Relaxed structures: R-3m RbSmO2(10-14) on I-42d CuInSe2(101)

4 cells of RbSmO2(10-14) on 3 of CuInSe2(101), with [1-210] along [11-1]; the film is strained by +2.9% and −0.6% in the plane and −0.6% along its normal. The learned potential PET-MAD placed the film on the substrate, for up to three pairs of terminations. DFT then relaxed up to 6 Å on each side of the interface, with the rest of the substrate held and the rest of the film rigid, and the same atoms of each slab alone.

The interface (30 Cu, 30 In, 56 O, 28 Rb, 60 Se and 28 Sm atoms), relaxed in r2SCAN+rVV10:
232
Lattice="-2.893 6.4874 0 -14.4651 -6.4874 0 0 0 57.6" pbc="T T F"
Se -13.08 -0.687 7.257
Se -7.294 -0.687 7.257
Se -4.401 5.8 7.257
Se -15.65 -3.128 8.425
Se -9.864 -3.128 8.425
Se -6.971 3.359 8.425
In -14.028 1.174 8.633
In -8.242 1.174 8.633
In -2.456 1.174 8.633
In -11.549 -1.331 9.199
In -5.763 -1.331 9.199
In -2.87 5.156 9.199
Se -13.145 -5.708 10.16
Se -10.252 0.78 10.16
Se -4.466 0.78 10.16
Cu -14.609 -3.773 10.482
Cu -8.823 -3.773 10.482
Cu -5.93 2.715 10.482
Se -13.173 -1.92 11.195
Se -7.387 -1.92 11.195
Se -4.494 4.567 11.195
Cu -14.447 0.029 11.824
Cu -8.661 0.029 11.824
Cu -2.875 0.029 11.824
Se -13.031 1.921 12.351
Se -7.245 1.921 12.351
Se -1.458 1.921 12.351
In -11.572 -2.544 13.146
In -5.786 -2.544 13.146
In -2.893 3.944 13.146
Se -15.737 -0.599 13.793
Se -9.951 -0.599 13.793
Se -4.165 -0.599 13.793
In -14.465 -5.142 14.441
In -11.572 1.345 14.441
In -5.786 1.345 14.441
Se -13.019 -3.12 15.244
Se -7.233 -3.12 15.244
Se -4.34 3.368 15.244
Cu -14.465 -1.253 15.735
Cu -8.679 -1.253 15.735
Cu -2.893 -1.253 15.735
Se -13.193 0.691 16.383
Se -7.407 0.691 16.383
Se -1.621 0.691 16.383
Cu -11.572 -3.852 17.03
Cu -8.679 2.635 17.03
Cu -2.893 2.635 17.03
Se -15.912 -1.986 17.521
Se -10.126 -1.986 17.521
Se -7.233 4.502 17.521
In -14.465 -6.451 18.325
In -11.572 0.037 18.325
In -5.786 0.037 18.325
Se -12.844 -4.506 18.972
Se -9.951 1.981 18.972
Se -4.165 1.981 18.972
In -14.465 -2.562 19.619
In -8.679 -2.562 19.619
In -5.786 3.926 19.619
Se -13.019 -0.54 20.423
Se -7.233 -0.54 20.423
Se -1.447 -0.54 20.423
Cu -11.572 -5.16 20.914
Cu -8.679 1.327 20.914
Cu -2.893 1.327 20.914
Se -10.3 -3.216 21.561
Se -7.407 3.271 21.561
Se -1.621 3.271 21.561
Cu -11.572 -1.272 22.209
Cu -5.786 -1.272 22.209
Cu -2.893 5.216 22.209
Se -15.912 0.595 22.7
Se -10.126 0.595 22.7
Se -4.34 0.595 22.7
In -14.465 -3.87 23.503
In -8.679 -3.87 23.503
In -5.786 2.617 23.503
Se -12.844 -1.926 24.151
Se -7.058 -1.926 24.151
Se -4.165 4.561 24.151
In -14.465 0.018 24.798
In -8.679 0.018 24.798
In -2.893 0.018 24.798
Se -10.126 -4.447 25.602
Se -7.233 2.041 25.602
Se -1.447 2.041 25.602
Cu -11.572 -2.58 26.093
Cu -5.786 -2.58 26.093
Cu -2.893 3.907 26.093
Se -16.086 -0.636 26.74
Se -10.3 -0.636 26.74
Se -4.514 -0.636 26.74
Cu -14.483 -5.195 27.387
Cu -11.584 1.289 27.379
Cu -5.755 1.342 27.391
Se -13.073 -3.288 27.804
Se -10.107 3.117 27.857
Se -4.304 3.199 27.901
In -8.658 -1.35 28.634
In -14.53 -1.333 28.717
In -2.815 -1.218 28.651
Se -12.976 0.701 29.249
Se -7.016 0.534 29.293
Se -1.24 0.722 29.376
In -8.606 2.507 29.917
In -11.806 -3.908 29.979
In -2.942 2.615 30.115
Se -10.244 -1.852 30.71
Cu -11.268 0.332 30.743
Se -7.081 4.417 30.805
Cu -13.966 -6.183 30.913
Se -15.847 -1.848 30.928
Cu -5.312 -0.021 30.894
Cu -8.586 -3.112 31.59
Se -4.581 1.948 31.857
Se -9.967 1.768 32
Se -12.972 -4.472 32.146
Cu -14.343 -2.459 32.659
Cu -5.271 -1.743 32.795
Rb -12.822 0.728 34.302
Rb -11.226 -2.534 34.502
O -14.25 -2.032 34.495
O -5.633 -1.952 34.543
Rb -5.368 3.819 34.478
Rb -3.933 0.632 34.723
O -7.137 1.255 34.89
O -12.834 -5.322 35.006
Sm -14.886 -4.341 35.007
Sm -16.365 -1.016 34.969
Sm -7.77 -0.924 34.962
Sm -9.172 2.221 34.956
O -8.446 -3.207 35.105
O -1.129 -0.052 35.101
O -9.884 0.003 35.108
O -2.552 3.2 35.157
O -15.078 -4.339 37.24
O -16.512 -1.118 37.215
O -7.861 -1.061 37.192
O -9.34 2.198 37.213
Rb -13.534 -1.67 37.33
Sm -8.635 -3.349 37.407
Rb -4.877 -1.71 37.364
Sm -10.075 -0.092 37.443
Rb -6.353 1.546 37.448
Sm -2.801 3.114 37.437
Rb -12.119 -4.941 37.499
Sm -1.35 -0.14 37.459
O -10.736 -2.328 37.642
O -3.465 0.856 37.646
O -4.928 4.127 37.643
O -12.173 0.891 37.65
O -8.754 -3.367 39.817
O -10.201 -0.123 39.817
O -1.522 -0.123 39.817
O -2.968 3.12 39.817
Rb -14.466 -4.071 40.029
Sm -10.847 -2.452 40.028
Rb -15.912 -0.827 40.029
Rb -7.233 -0.827 40.029
Sm -12.294 0.792 40.028
Sm -3.615 0.792 40.028
Rb -8.68 2.417 40.029
Sm -5.061 4.036 40.028
O -11.496 -4.78 40.238
O -12.943 -1.536 40.238
O -4.264 -1.536 40.238
O -5.71 1.708 40.238
O -11.033 -2.443 42.413
O -12.48 0.801 42.413
O -3.801 0.801 42.413
O -5.247 4.044 42.413
Sm -11.68 -4.772 42.624
Rb -8.066 -3.147 42.625
Sm -13.126 -1.528 42.624
Sm -4.447 -1.528 42.624
Rb -9.512 0.097 42.625
Rb -0.833 0.097 42.625
Sm -5.894 1.716 42.624
Rb -2.28 3.341 42.625
O -13.775 -3.856 42.834
O -15.222 -0.612 42.834
O -6.543 -0.612 42.834
O -7.989 2.632 42.834
O -11.866 -4.763 45.009
O -13.313 -1.519 45.009
O -4.634 -1.519 45.009
O -6.08 1.725 45.009
Sm -13.959 -3.847 45.22
Rb -10.345 -2.223 45.221
Sm -15.406 -0.604 45.22
Sm -6.727 -0.604 45.22
Rb -11.792 1.021 45.221
Rb -3.113 1.021 45.221
Sm -8.173 2.64 45.22
Rb -4.559 4.265 45.221
O -7.376 -2.932 45.43
O -8.822 0.312 45.43
O -0.143 0.312 45.43
O -1.59 3.556 45.43
O -14.072 -3.935 47.504
O -15.519 -0.691 47.504
O -6.84 -0.691 47.504
O -8.286 2.553 47.504
Rb -11.202 -4.582 47.729
Sm -7.471 -2.92 47.745
Rb -12.648 -1.339 47.729
Rb -3.969 -1.339 47.729
Sm -8.917 0.323 47.745
Sm -0.238 0.323 47.745
Rb -5.416 1.905 47.729
Sm -1.685 3.567 47.745
O -9.6 -1.925 47.92
O -11.046 1.319 47.92
O -2.367 1.319 47.92
O -3.814 4.563 47.92
O -7.649 -3.005 49.996
O -9.096 0.239 49.996
O -0.417 0.239 49.996
O -1.863 3.483 49.996
Sm -9.829 -2.026 50.077
Sm -11.275 1.218 50.077
Sm -2.596 1.218 50.077
Sm -4.043 4.461 50.077
O -10.359 -4.209 50.301
O -11.805 -0.965 50.301
O -3.126 -0.965 50.301
O -4.573 2.279 50.301
Rb -13.446 -3.654 50.527
Rb -14.893 -0.41 50.527
Rb -6.214 -0.41 50.527
Rb -7.66 2.834 50.527

The strained slab of R-3m RbSmO2(10-14) alone (56 O, 28 Rb and 28 Sm atoms), relaxed in r2SCAN+rVV10:
112
Lattice="-2.893 6.4874 0 -14.4651 -6.4874 0 0 0 30.24" pbc="T T F"
Rb -11.176 -2.586 7.131
Rb -12.627 0.656 7.132
Rb -3.944 0.657 7.131
Rb -5.394 3.9 7.131
O -12.719 -5.231 7.315
O -14.166 -1.987 7.315
O -5.487 -1.987 7.315
O -6.933 1.257 7.315
Sm -14.761 -4.197 7.509
Sm -16.209 -0.954 7.508
Sm -7.529 -0.954 7.509
Sm -8.976 2.289 7.508
O -8.29 -3.237 7.596
O -9.735 0.007 7.596
O -1.057 0.007 7.596
O -2.503 3.25 7.596
O -14.98 -4.295 9.737
O -16.426 -1.052 9.737
O -7.747 -1.052 9.737
O -9.194 2.192 9.737
Sm -8.497 -3.332 9.917
Sm -9.943 -0.088 9.918
Sm -1.264 -0.088 9.917
Sm -2.711 3.155 9.917
Rb -12.02 -4.916 9.961
Rb -13.466 -1.672 9.96
Rb -4.787 -1.672 9.96
Rb -6.234 1.572 9.961
O -10.613 -2.332 10.132
O -12.059 0.912 10.132
O -3.38 0.912 10.132
O -4.827 4.156 10.132
O -8.633 -3.336 12.311
O -10.08 -0.092 12.311
O -1.401 -0.092 12.311
O -2.847 3.152 12.311
Rb -14.345 -4.039 12.524
Sm -10.727 -2.42 12.522
Rb -15.792 -0.795 12.524
Rb -7.113 -0.795 12.524
Sm -12.173 0.823 12.522
Sm -3.494 0.823 12.522
Rb -8.559 2.448 12.524
Sm -4.941 4.067 12.522
O -11.376 -4.748 12.732
O -12.822 -1.505 12.732
O -4.143 -1.505 12.732
O -5.59 1.739 12.732
O -10.913 -2.412 14.907
O -12.359 0.832 14.907
O -3.68 0.832 14.907
O -5.127 4.076 14.907
Sm -11.559 -4.74 15.118
Rb -7.945 -3.115 15.12
Sm -13.006 -1.496 15.118
Sm -4.327 -1.496 15.118
Rb -9.392 0.129 15.12
Rb -0.713 0.129 15.12
Sm -5.773 1.747 15.118
Rb -2.159 3.372 15.12
O -13.655 -3.824 15.328
O -15.101 -0.581 15.328
O -6.422 -0.581 15.328
O -7.869 2.663 15.328
O -11.745 -4.731 17.503
O -13.192 -1.487 17.503
O -4.513 -1.488 17.503
O -5.959 1.756 17.503
Sm -13.839 -3.816 17.714
Rb -10.225 -2.191 17.716
Sm -15.285 -0.572 17.714
Sm -6.606 -0.572 17.714
Rb -11.671 1.053 17.716
Rb -2.992 1.053 17.716
Sm -8.052 2.671 17.714
Rb -4.439 4.296 17.716
O -14.488 -6.144 17.924
O -15.934 -2.9 17.924
O -7.255 -2.9 17.924
O -8.702 0.343 17.924
O -13.952 -3.903 19.998
O -15.398 -0.66 19.998
O -6.719 -0.66 19.998
O -8.166 2.584 19.998
Sm -14.583 -6.133 20.24
Rb -11.081 -4.551 20.224
Sm -16.029 -2.889 20.24
Sm -7.35 -2.889 20.24
Rb -12.528 -1.307 20.224
Rb -3.849 -1.307 20.224
Sm -8.797 0.355 20.24
Rb -5.295 1.936 20.224
O -9.479 -1.893 20.414
O -10.926 1.35 20.414
O -2.247 1.35 20.414
O -3.693 4.594 20.414
O -7.529 -2.973 22.49
O -8.975 0.271 22.49
O -0.296 0.271 22.49
O -1.743 3.514 22.49
Sm -9.708 -1.995 22.572
Sm -11.155 1.249 22.572
Sm -2.476 1.249 22.572
Sm -3.922 4.493 22.572
O -10.238 -4.177 22.795
O -11.685 -0.934 22.795
O -3.006 -0.934 22.795
O -4.452 2.31 22.795
Rb -13.325 -3.622 23.021
Rb -14.772 -0.378 23.021
Rb -6.093 -0.378 23.021
Rb -7.539 2.865 23.021

The interface (30 Cu, 30 In, 56 O, 28 Rb, 60 Se and 28 Sm atoms), relaxed in r2SCAN+rVV10:
232
Lattice="-2.893 6.4874 0 -14.4651 -6.4874 0 0 0 57.6" pbc="T T F"
Se -12.857 -4.429 7.236
Se -9.964 2.059 7.236
Se -4.178 2.059 7.236
Cu -14.464 -5.808 8.01
Cu -11.571 0.68 8.01
Cu -5.785 0.68 8.01
Cu -14.17 -3.112 8.605
Cu -8.384 -3.112 8.605
Cu -5.491 3.376 8.605
Se -13.161 -0.758 8.784
Se -7.375 -0.758 8.784
Se -4.482 5.729 8.784
In -11.69 -5.101 9.428
In -8.797 1.387 9.428
In -3.011 1.387 9.428
Se -15.82 -3.203 10.243
Se -10.034 -3.203 10.243
Se -7.141 3.284 10.243
In -11.594 -1.179 10.832
In -5.808 -1.179 10.832
In -2.915 5.309 10.832
Se -13.01 -5.686 11.634
Se -10.117 0.802 11.634
Se -4.331 0.802 11.634
Cu -14.465 -3.834 12.126
Cu -8.679 -3.834 12.126
Cu -5.786 2.654 12.126
Se -13.193 -1.889 12.774
Se -7.407 -1.889 12.774
Se -4.514 4.598 12.774
Cu -14.465 0.055 13.421
Cu -8.679 0.055 13.421
Cu -2.893 0.055 13.421
Se -13.019 1.922 13.912
Se -7.233 1.922 13.912
Se -1.447 1.921 13.912
In -11.572 -2.544 14.716
In -5.786 -2.544 14.716
In -2.893 3.944 14.716
Se -15.737 -0.599 15.363
Se -9.951 -0.599 15.363
Se -4.165 -0.599 15.363
In -14.465 -5.142 16.011
In -11.572 1.345 16.011
In -5.786 1.345 16.011
Se -13.019 -3.12 16.814
Se -7.233 -3.12 16.814
Se -4.34 3.368 16.814
Cu -14.465 -1.253 17.305
Cu -8.679 -1.253 17.305
Cu -2.893 -1.253 17.305
Se -13.193 0.691 17.953
Se -7.407 0.691 17.953
Se -1.621 0.691 17.953
Cu -11.572 -3.852 18.6
Cu -8.679 2.635 18.6
Cu -2.893 2.635 18.6
Se -15.912 -1.986 19.091
Se -10.126 -1.986 19.091
Se -7.233 4.502 19.091
In -14.465 -6.451 19.895
In -11.572 0.037 19.895
In -5.786 0.037 19.895
Se -12.844 -4.506 20.542
Se -9.951 1.981 20.542
Se -4.165 1.981 20.542
In -14.465 -2.562 21.189
In -8.679 -2.562 21.189
In -5.786 3.926 21.189
Se -13.019 -0.54 21.993
Se -7.233 -0.54 21.993
Se -1.447 -0.54 21.993
Cu -11.572 -5.16 22.484
Cu -8.679 1.327 22.484
Cu -2.893 1.327 22.484
Se -10.3 -3.216 23.131
Se -7.407 3.271 23.131
Se -1.621 3.271 23.131
Cu -11.572 -1.272 23.779
Cu -5.786 -1.272 23.779
Cu -2.893 5.216 23.779
Se -15.912 0.595 24.27
Se -10.126 0.595 24.27
Se -4.34 0.595 24.27
In -14.465 -3.87 25.074
In -8.679 -3.87 25.074
In -5.786 2.617 25.074
Se -12.844 -1.926 25.721
Se -7.058 -1.926 25.721
Se -4.165 4.561 25.721
In -14.465 0.018 26.368
In -8.679 0.018 26.368
In -2.893 0.018 26.368
Se -10.158 -4.442 27.152
Se -7.204 2.018 27.199
Se -1.468 2.035 27.17
Cu -11.594 -2.571 27.714
Cu -5.756 -2.577 27.718
Cu -2.93 3.872 27.698
Se -16.162 -0.61 28.243
Se -10.309 -0.608 28.286
Se -4.452 -0.626 28.336
Cu -11.78 1.184 29.023
Cu -14.66 -5.282 29.056
Cu -5.802 1.308 29.071
Se -13.216 -3.333 29.306
Se -7.462 -3.334 29.282
Se -4.278 3.119 29.562
In -14.592 -1.246 30.208
In -2.67 -1.187 30.236
In -8.658 -1.181 30.262
In -8.157 2.802 30.5
In -11.1 -3.69 30.667
Se -12.873 0.555 31.053
Se -6.984 0.604 31.067
Se -1.198 0.672 31.158
In -2.973 2.526 31.81
Se -4.386 -1.893 31.999
Se -10.348 -1.748 32.11
Se -15.746 -2.038 32.291
O -3.62 2.248 33.725
Rb -12.898 -3.726 34.431
Rb -5.821 -0.655 34.619
Rb -7.149 2.588 34.615
Rb -14.147 -0.421 34.67
Sm -1.829 1.025 34.923
O -12.721 2.043 34.897
Sm -3.261 4.429 34.883
O -5.339 5.327 34.856
Sm -9.26 -2.254 35.03
O -11.305 -1.189 34.95
Sm -10.681 1.016 35.029
O -14.216 -6.358 35.108
O -8.49 0.054 35.149
O -9.92 3.303 35.135
O -15.658 -3.213 35.21
O -1.833 1.111 37.184
O -3.231 4.35 37.154
O -9 -2.133 37.294
O -10.459 1.13 37.267
Sm -15.514 -3.094 37.449
Rb -4.781 1.734 37.447
Rb -6.16 4.988 37.417
Rb -11.999 -1.527 37.502
Sm -8.296 0.138 37.459
Sm -16.95 0.161 37.475
Rb -13.442 1.747 37.488
Sm -9.718 3.397 37.451
O -13.404 -4.114 37.687
O -14.864 -0.839 37.681
O -6.14 -0.824 37.654
O -7.575 2.391 37.66
O -15.361 -3.085 39.841
O -16.807 0.159 39.841
O -8.128 0.159 39.841
O -9.575 3.402 39.841
Sm -13.268 -4 40.051
Rb -9.649 -2.382 40.053
Sm -14.714 -0.757 40.051
Sm -6.035 -0.757 40.051
Rb -11.095 0.862 40.053
Rb -2.416 0.862 40.053
Sm -7.482 2.487 40.051
Rb -3.863 4.106 40.053
O -11.172 -4.916 40.261
O -12.619 -1.672 40.261
O -3.939 -1.672 40.261
O -5.386 1.571 40.261
O -13.081 -4.009 42.437
O -14.528 -0.765 42.437
O -5.849 -0.765 42.437
O -7.295 2.478 42.437
Sm -10.988 -4.924 42.647
Rb -7.37 -3.306 42.649
Sm -12.435 -1.681 42.647
Sm -3.756 -1.681 42.647
Rb -8.816 -0.062 42.649
Rb -0.137 -0.062 42.649
Sm -5.202 1.563 42.647
Rb -1.584 3.182 42.649
O -10.339 -2.596 42.857
O -11.786 0.647 42.857
O -3.107 0.647 42.857
O -4.553 3.891 42.857
O -12.249 -1.69 45.032
O -13.695 1.554 45.032
O -5.016 1.554 45.032
O -6.463 4.798 45.032
Rb -13.77 -4.23 45.245
Sm -10.156 -2.605 45.243
Rb -15.216 -0.986 45.245
Rb -6.537 -0.986 45.245
Sm -11.602 0.639 45.243
Sm -2.923 0.639 45.243
Rb -7.983 2.258 45.245
Sm -4.37 3.883 45.243
O -8.06 -3.52 45.453
O -9.507 -0.277 45.453
O -0.828 -0.277 45.453
O -2.274 2.967 45.453
O -10.043 -2.517 47.527
O -11.489 0.726 47.527
O -2.81 0.726 47.527
O -4.257 3.97 47.527
Rb -11.466 -5.114 47.753
Sm -7.965 -3.532 47.769
Rb -12.913 -1.87 47.753
Rb -4.234 -1.87 47.753
Sm -9.412 -0.288 47.769
Sm -0.732 -0.288 47.769
Rb -5.68 1.374 47.753
Sm -2.179 2.956 47.769
O -14.515 -4.527 47.943
O -15.961 -1.284 47.943
O -7.282 -1.284 47.943
O -8.729 1.96 47.943
O -7.786 -3.448 50.019
O -9.233 -0.204 50.019
O -0.554 -0.204 50.019
O -2 3.04 50.019
Sm -14.286 -4.426 50.101
Sm -15.732 -1.182 50.101
Sm -7.053 -1.182 50.101
Sm -8.5 2.061 50.101
O -12.309 -5.487 50.325
O -13.756 -2.243 50.325
O -5.077 -2.243 50.325
O -6.523 1 50.325
Rb -10.669 -2.799 50.55
Rb -12.115 0.445 50.55
Rb -3.436 0.445 50.55
Rb -4.883 3.689 50.55
